Relaxed structures: LaHf3Bi5

Hydrostatic pressure was applied to LaHf3Bi5. The atoms and the lattice relaxed at each pressure.

LaHf3Bi5 (P-62m), at 1.5 GPa, relaxed in PBE (VASP):
{"group": "P-62m", "cell": {"a": 9.526, "c": 4.495}, "sites": [["Bi", "2d", "1/3", "2/3", 0.5], ["Bi", "3f", 0, 0.7558, 0], ["Hf", "3g", 0, 0.5815, 0.5], ["La", "1b", 0, 0, 0.5]]}

LaHf3Bi5 (P-62m), at 3 GPa, relaxed in PBE (VASP):
{"group": "P-62m", "cell": {"a": 9.486, "c": 4.378}, "sites": [["Bi", "2d", "1/3", "2/3", 0.5], ["Bi", "3f", 0, 0.755, 0], ["Hf", "3g", 0, 0.5747, 0.5], ["La", "1b", 0, 0, 0.5]]}

LaHf3Bi5 (P-62m), at 4.5 GPa, relaxed in PBE (VASP):
{"group": "P-62m", "cell": {"a": 9.473, "c": 4.245}, "sites": [["Bi", "2d", "1/3", "2/3", 0.5], ["Bi", "3f", 0, 0.7536, 0], ["Hf", "3g", 0, 0.5666, 0.5], ["La", "1b", 0, 0, 0.5]]}
